Relaxed structures from a DFT study of these cases:
- (cyclopentadienyl)tris(dimethylamido)hafnium adsorbed on a full inhibitor layer of butanoic acid (bound by nPrCOOH → C4H7O* + O* + ½ H2; 4.0 per nm²) on bare W(110)
- the reaction HfCp(NMe2)3 → C11H22HfN3* + H* (by C-H scission; HfCp(NMe2)3 = (cyclopentadienyl)tris(dimethylamido)hafnium) at a full inhibitor layer of butanoic acid (bound by nPrCOOH → C4H7O* + O* + ½ H2; 4.0 per nm²) on bare W(110)
- the reaction HfCp(NMe2)3 → Hf(C5H5)(NMe2)2* + NMe2* (HfCp(NMe2)3 = (cyclopentadienyl)tris(dimethylamido)hafnium) at a full inhibitor layer of butanoic acid (bound by nPrCOOH → C4H7O* + O* + ½ H2; 4.0 per nm²) on bare W(110)
- the reaction [O]* + HfCp(NMe2)3 → NMe2* + [O]Hf(C5H5)(NMe2)2 (HfCp(NMe2)3 = (cyclopentadienyl)tris(dimethylamido)hafnium) at a full inhibitor layer of butanoic acid (bound by nPrCOOH → C4H7O* + O* + ½ H2; 4.0 per nm²) on bare W(110)
- (cyclopentadienyl)tris(dimethylamido)hafnium adsorbed on a full inhibitor layer of butanoic acid (bound by nPrCOOH → C4H7O* + O* + ½ H2; 4.0 per nm²), less one molecule per cell, on bare W(110)
- the reaction HfCp(NMe2)3 → C11H22HfN3* + H* (by C-H scission; HfCp(NMe2)3 = (cyclopentadienyl)tris(dimethylamido)hafnium) at a full inhibitor layer of butanoic acid (bound by nPrCOOH → C4H7O* + O* + ½ H2; 4.0 per nm²), less one molecule per cell, on bare W(110)

They can include metastable forms and reference structures, such as a clean host or a free molecule. Learned potentials proposed many of the starting structures, and made any amorphous part.

A slab (C31H58HfN3O10W84), relaxed in r2SCAN+rVV10 with the first 42 atoms held:
187
Lattice="12.9382 0 0 -5.9863 11.47 0 0 0 27.5" pbc="T T F"
W 3.862 0.273 6
W 11.586 0.819 6
W 6.373 1.365 6
W 1.159 1.912 6
W 8.883 2.458 6
W 3.669 3.004 6
W -1.545 3.55 6
W 6.179 4.096 6
W 0.965 4.643 6
W 8.69 5.189 6
W 3.476 5.735 6
W -1.738 6.281 6
W 5.986 6.827 6
W 0.772 7.374 6
W 8.497 7.92 6
W 3.283 8.466 6
W -1.931 9.012 6
W 5.793 9.558 6
W 0.579 10.104 6
W -4.635 10.651 6
W 3.09 11.197 6
W 0 0 8.235
W 7.724 0.546 8.235
W 2.51 1.092 8.235
W 10.235 1.639 8.235
W 5.021 2.185 8.235
W -0.193 2.731 8.235
W 7.531 3.277 8.235
W 2.317 3.823 8.235
W 10.042 4.37 8.235
W 4.828 4.916 8.235
W -0.386 5.462 8.235
W 7.338 6.008 8.235
W 2.124 6.554 8.235
W -3.09 7.101 8.235
W 4.635 7.647 8.235
W -0.579 8.193 8.235
W 7.145 8.739 8.235
W 1.931 9.285 8.235
W -3.283 9.832 8.235
W 4.441 10.378 8.235
W -0.772 10.924 8.235
W -1.54 3.548 10.442
W 3.241 8.473 10.425
W 3.87 0.249 10.492
W 11.583 0.818 10.508
W 6.356 1.361 10.492
W 1.146 1.894 10.462
W 8.881 2.456 10.476
W 3.666 2.991 10.484
W 6.199 4.114 10.451
W 0.979 4.633 10.49
W 8.687 5.188 10.457
W 3.506 5.703 10.455
W -1.73 6.274 10.489
W 5.993 6.832 10.469
W 0.799 7.384 10.451
W 8.484 7.906 10.48
W -1.952 9.017 10.485
W 5.798 9.571 10.486
W 0.571 10.077 10.504
W -4.656 10.663 10.499
W 3.063 11.185 10.47
W 10.167 1.61 12.559
W -0.351 5.514 12.607
W -3.102 7.127 12.612
W 4.561 7.661 12.569
W 7.614 0.503 12.705
W 2.569 1.096 12.723
W 5.155 2.253 12.658
W -0.197 2.729 12.723
W 7.613 3.368 12.657
W 2.29 3.729 12.69
W 10.083 4.316 12.679
W 4.799 4.932 12.686
W 7.213 6.032 12.717
W 2.182 6.518 12.694
W -0.547 8.081 12.738
W 7.126 8.791 12.749
W -3.373 9.696 12.694
W 4.43 10.276 12.694
W -0.852 10.865 12.688
W 0.031 0.064 12.839
W 1.928 9.326 12.775
O 4.411 0.854 13.836
O 6.802 1.957 13.902
O -1.226 4.211 13.89
O 3.151 5.052 13.924
O 5.988 10.095 13.947
O 9.39 0.415 14.098
O 9.254 5.718 14.121
C 8.275 4.684 14.224
C -2.098 8.463 14.208
C 5.497 6.93 14.29
C 0.894 7.031 14.294
O 6.861 7.357 14.297
O -2.036 9.902 14.253
C 2.764 10.62 14.297
O 0.764 8.447 14.353
C 2.265 2.225 14.748
C -0.098 1.742 14.837
C 0.908 2.849 14.759
C 2.078 0.757 14.888
C 0.631 0.46 14.969
H 3.145 2.713 15.149
H 2.837 0.093 15.281
H 11.884 1.914 15.315
H 0.693 3.785 15.259
H -5.735 11.078 15.526
H 1.338 5.476 15.647
C 0.691 6.357 15.639
H -2.145 6.831 15.557
C -2.271 7.915 15.599
H 6.964 3.88 15.666
C 7.928 4.4 15.656
H 4.01 6.368 15.694
C 5.072 6.617 15.7
H 8.526 7.867 15.672
H -0.334 5.987 15.76
C 2.613 10.385 15.772
H 9.082 2.606 15.872
H 2.484 9.317 15.946
H 0.508 10.769 15.957
H 7.487 0.737 16.106
H 5.611 5.751 16.105
H 3.131 4.365 16.223
H 7.792 5.359 16.175
H -1.439 8.31 16.199
H 4.788 8.69 16.194
C -3.592 8.203 16.309
H 3.549 10.688 16.259
C 8.942 3.547 16.418
H 9.916 4.052 16.431
C 1.439 11.151 16.391
H 6.393 8.095 16.544
H -3.726 9.281 16.457
C 5.333 7.834 16.602
H 0.582 8.19 16.776
C 1.054 7.208 16.854
H 2.134 7.386 16.852
Hf 1.358 1.615 17.064
H 4.04 0.496 17.246
H 10.594 1.297 17.206
H 5.789 11.45 17.209
C 3.336 4.169 17.275
H 4.402 3.897 17.365
H 9.475 6.396 17.489
C -3.643 7.465 17.642
H -2.155 10.276 17.714
C 11.429 0.854 17.769
H 7.467 2.782 17.8
N 2.479 3.139 17.817
C 8.443 3.276 17.831
H 3.208 5.118 17.813
C 1.42 11.015 17.907
N -0.431 1.798 17.995
C -2.403 11.31 17.997
N 2.15 0.056 18.086
C 0.629 6.523 18.145
C 4.946 7.59 18.053
H 8.325 7.572 18.131
H 1.039 5.511 18.206
H -0.461 6.436 18.192
H 3.877 7.389 18.161
H 1.355 9.966 18.209
H 6.557 0.073 18.344
H -1.627 3.515 18.338
H -2.876 7.827 18.333
H 2.332 11.429 18.348
H 9.12 2.634 18.396
H 8.324 4.208 18.39
H 5.485 6.732 18.466
H 11.02 0.485 18.722
H 5.18 8.46 18.672
C -0.857 2.905 18.831
H 4.075 0.046 18.959
H 0.96 7.078 19.026
H -4.266 9.673 19.007
H -0.016 3.559 19.059
C -4.429 10.747 19.152
H -5.503 10.926 19.207
C 2.692 3.03 19.256
H 3.743 2.806 19.491
H 2.076 2.241 19.695
H -1.282 2.545 19.779
H 2.435 3.973 19.761
H -3.992 11.011 20.129

A slab (C20H35O10W84), relaxed in r2SCAN+rVV10 with the first 42 atoms held:
149
Lattice="12.9382 0 0 -5.9863 11.47 0 0 0 27.5" pbc="T T F"
W 3.862 0.273 6
W 11.586 0.819 6
W 6.373 1.365 6
W 1.159 1.912 6
W 8.883 2.458 6
W 3.669 3.004 6
W -1.545 3.55 6
W 6.179 4.096 6
W 0.965 4.643 6
W 8.69 5.189 6
W 3.476 5.735 6
W -1.738 6.281 6
W 5.986 6.827 6
W 0.772 7.374 6
W 8.497 7.92 6
W 3.283 8.466 6
W -1.931 9.012 6
W 5.793 9.558 6
W 0.579 10.104 6
W -4.635 10.651 6
W 3.09 11.197 6
W 0 0 8.235
W 7.724 0.546 8.235
W 2.51 1.092 8.235
W 10.235 1.639 8.235
W 5.021 2.185 8.235
W -0.193 2.731 8.235
W 7.531 3.277 8.235
W 2.317 3.823 8.235
W 10.042 4.37 8.235
W 4.828 4.916 8.235
W -0.386 5.462 8.235
W 7.338 6.008 8.235
W 2.124 6.554 8.235
W -3.09 7.101 8.235
W 4.635 7.647 8.235
W -0.579 8.193 8.235
W 7.145 8.739 8.235
W 1.931 9.285 8.235
W -3.283 9.832 8.235
W 4.441 10.378 8.235
W -0.772 10.924 8.235
W 1.153 1.893 10.429
W 3.521 5.726 10.445
W 3.244 8.481 10.437
W 3.848 0.258 10.509
W 11.577 0.806 10.496
W 6.345 1.363 10.502
W 8.878 2.452 10.498
W 3.67 3.001 10.462
W -1.525 3.534 10.456
W 6.2 4.1 10.461
W 0.984 4.644 10.475
W 8.698 5.174 10.471
W -1.726 6.268 10.501
W 6.003 6.826 10.477
W 0.793 7.389 10.458
W 8.488 7.893 10.491
W -1.957 9.017 10.492
W 5.789 9.547 10.478
W 0.559 10.087 10.519
W -4.663 10.65 10.478
W 3.057 11.181 10.49
W 0.029 0.055 12.634
W 10.204 1.591 12.585
W 2.291 3.741 12.586
W -0.329 5.491 12.628
W -3.103 7.117 12.629
W 4.569 7.66 12.59
W 7.588 0.508 12.727
W 2.504 1.107 12.675
W 5.089 2.245 12.678
W -0.206 2.732 12.669
W 7.569 3.38 12.686
W 10.082 4.307 12.698
W 4.813 4.918 12.67
W 7.225 6.015 12.732
W 2.196 6.526 12.668
W -0.558 8.083 12.747
W 7.122 8.786 12.75
W -3.392 9.702 12.701
W 4.442 10.274 12.713
W -0.883 10.887 12.724
W 1.918 9.311 12.776
O 4.177 0.873 13.841
O 3.123 5.031 13.849
O 6.751 1.96 13.915
O -1.158 4.09 13.881
O 6.108 10.202 13.921
O 9.365 0.412 14.085
O 9.315 5.706 14.152
C 0.805 6.908 14.249
C -2.112 8.497 14.219
O -2.055 9.938 14.241
C 8.378 4.642 14.263
C 5.499 6.809 14.275
O 6.835 7.344 14.293
O 0.773 8.342 14.35
C 2.762 10.605 14.298
H 0.976 5.186 15.467
C 0.606 6.211 15.577
H -2.357 6.926 15.647
C -2.331 8.018 15.632
H 9.67 2.676 15.721
C 8.215 4.256 15.708
H 4.17 5.863 15.652
C 5.167 6.306 15.654
H 8.478 8.264 15.718
H 7.356 3.583 15.796
H -0.455 6.125 15.831
C 2.623 10.372 15.772
H 2.442 9.31 15.939
H 0.546 10.89 15.941
H 5.869 5.517 15.951
H 7.618 0.78 16.16
H 10.322 4.239 16.172
H -1.445 8.327 16.207
H 3.581 10.626 16.247
C 9.456 3.582 16.299
H 7.987 5.166 16.281
C -3.589 8.559 16.31
H -3.562 9.653 16.311
H 4.492 8.2 16.42
C 1.493 11.192 16.403
H 2.388 7.016 16.483
H 6.214 7.937 16.602
C 1.33 6.891 16.738
C 5.241 7.444 16.68
H 0.92 7.896 16.872
H 9.169 6.936 17.736
C -3.727 8.03 17.73
C 9.264 3.232 17.767
H 8.406 2.569 17.903
H 1.639 5.103 17.926
C 1.432 11.001 17.912
C 1.182 6.091 18.024
C 5.024 6.935 18.097
H 10.144 2.729 18.171
H 4.064 6.421 18.192
H 8.301 8.4 18.206
H 1.286 9.949 18.17
H 6.596 0.1 18.348
H 0.127 5.944 18.27
H 9.087 4.129 18.367
H 5.805 6.224 18.378
H -2.88 8.33 18.352
H 2.36 11.331 18.387
H 5.04 7.752 18.82
H 1.654 6.597 18.868

A slab (C31H58HfN3O10W84), relaxed in r2SCAN+rVV10 with the first 42 atoms held:
187
Lattice="12.9382 0 0 -5.9863 11.47 0 0 0 27.5" pbc="T T F"
W 3.862 0.273 6
W 11.586 0.819 6
W 6.373 1.365 6
W 1.159 1.912 6
W 8.883 2.458 6
W 3.669 3.004 6
W -1.545 3.55 6
W 6.179 4.096 6
W 0.965 4.643 6
W 8.69 5.189 6
W 3.476 5.735 6
W -1.738 6.281 6
W 5.986 6.827 6
W 0.772 7.374 6
W 8.497 7.92 6
W 3.283 8.466 6
W -1.931 9.012 6
W 5.793 9.558 6
W 0.579 10.104 6
W -4.635 10.651 6
W 3.09 11.197 6
W 0 0 8.235
W 7.724 0.546 8.235
W 2.51 1.092 8.235
W 10.235 1.639 8.235
W 5.021 2.185 8.235
W -0.193 2.731 8.235
W 7.531 3.277 8.235
W 2.317 3.823 8.235
W 10.042 4.37 8.235
W 4.828 4.916 8.235
W -0.386 5.462 8.235
W 7.338 6.008 8.235
W 2.124 6.554 8.235
W -3.09 7.101 8.235
W 4.635 7.647 8.235
W -0.579 8.193 8.235
W 7.145 8.739 8.235
W 1.931 9.285 8.235
W -3.283 9.832 8.235
W 4.441 10.378 8.235
W -0.772 10.924 8.235
W 3.519 5.719 10.442
W 0.794 7.389 10.45
W 3.248 8.478 10.428
W 3.854 0.257 10.529
W 11.575 0.809 10.489
W 6.348 1.355 10.5
W 1.153 1.895 10.453
W 8.875 2.452 10.484
W 3.674 2.992 10.471
W -1.532 3.538 10.458
W 6.205 4.103 10.457
W 0.981 4.649 10.466
W 8.699 5.177 10.466
W -1.729 6.269 10.497
W 6.005 6.829 10.472
W 8.488 7.895 10.479
W -1.955 9.017 10.499
W 5.797 9.56 10.467
W 0.56 10.08 10.516
W -4.65 10.664 10.5
W 3.055 11.181 10.472
W 10.175 1.595 12.569
W 2.325 3.741 12.61
W -0.328 5.509 12.622
W -3.098 7.119 12.637
W 4.576 7.657 12.584
W -0.002 0.071 12.709
W 7.587 0.496 12.722
W 5.109 2.226 12.673
W -0.254 2.753 12.651
W 7.596 3.354 12.67
W 10.067 4.324 12.709
W 4.822 4.919 12.674
W 7.23 6.009 12.725
W 2.207 6.52 12.655
W -0.543 8.077 12.738
W 7.131 8.773 12.727
W -3.379 9.681 12.694
W 4.43 10.278 12.676
W -0.887 10.888 12.726
W 2.465 1.148 12.83
W 1.923 9.316 12.768
O 4.285 0.859 13.881
O 6.777 1.948 13.918
O -1.165 4.149 13.888
O 3.161 5.071 13.86
O 6.053 10.127 13.881
H 2.325 2.58 14.032
O 9.373 0.404 14.081
C 8.306 4.684 14.246
O 9.321 5.692 14.171
C -2.088 8.453 14.221
C 0.86 6.912 14.251
C 5.525 6.852 14.28
O 6.868 7.362 14.286
O 0.78 8.352 14.336
O -2.049 9.896 14.267
C 2.825 10.569 14.281
C 1.318 0.517 14.616
H 0.071 2.379 14.895
C 0.158 1.297 15.042
H -4 10.028 15.433
H 1.266 5.259 15.518
H -1.968 6.772 15.467
C -4.695 10.844 15.485
C 0.785 6.24 15.609
C -2.103 7.846 15.604
H 9.195 2.508 15.693
H 4.443 3.459 15.674
H 7.066 3.774 15.698
C 8.024 4.303 15.671
H 4.143 6.031 15.672
C 5.185 6.354 15.66
C 2.832 10.262 15.746
H 5.369 1.285 15.895
H 5.786 5.476 15.916
H -0.244 6.042 15.921
H 2.739 9.184 15.868
H 8.714 7.828 16.001
C 12.406 0.61 16.09
H -1.195 8.214 16.106
H 3.817 10.552 16.139
H 0.761 10.588 16.179
H 7.729 0.567 16.306
C 9.086 3.409 16.309
H 10.053 3.92 16.292
H 7.913 5.222 16.264
C 7.098 10.874 16.311
H 2.532 7.197 16.411
C -3.295 8.025 16.546
H 4.792 8.294 16.514
C 1.727 10.966 16.532
H 11.51 0.951 16.588
H -0.736 3.323 16.551
H 6.462 7.779 16.641
H 4.445 0.004 16.666
C 4.008 3.312 16.678
C 1.483 7.061 16.693
C 5.43 7.428 16.724
H 1.038 8.058 16.721
C 4.757 1.051 16.771
H 3.148 3.979 16.766
N 3.614 1.938 16.872
H -3.344 9.049 16.926
H 6.819 10.103 17.015
Hf 1.77 1.156 17.151
H 4.769 3.625 17.411
H -3.105 6.037 17.398
C -0.528 3.372 17.62
H 5.397 1.129 17.665
H 7.699 2.574 17.746
C 8.694 3.029 17.731
C -3.169 7.076 17.733
H -0.51 4.434 17.893
N 0.72 2.723 17.955
C 1.882 10.737 18.029
H 1.799 5.407 18.055
C 1.39 6.42 18.067
C 5.176 6.891 18.125
H 9.392 2.312 18.166
H -1.378 2.924 18.158
H 4.165 6.489 18.22
H -2.264 7.29 18.31
H 1.879 9.67 18.266
H 8.667 3.907 18.383
H 5.872 6.082 18.362
H 0.351 6.355 18.397
H 8.916 7.162 18.409
H 2.827 11.152 18.391
H 1.075 11.207 18.595
H 1.937 6.999 18.815
N -3.962 11.422 18.776
H 5.3 7.67 18.881
H -1.875 11.211 18.891
H 12.875 0.012 19.083
C 1.046 2.981 19.355
H -2.786 9.788 19.422
C -2.777 10.89 19.408
H 7.638 9.917 19.455
C -5.152 11.009 19.495
H 2.009 2.542 19.624
H 1.098 4.058 19.558
H 0.284 2.561 20.031
H -2.7 11.222 20.455
H -5.093 11.292 20.556
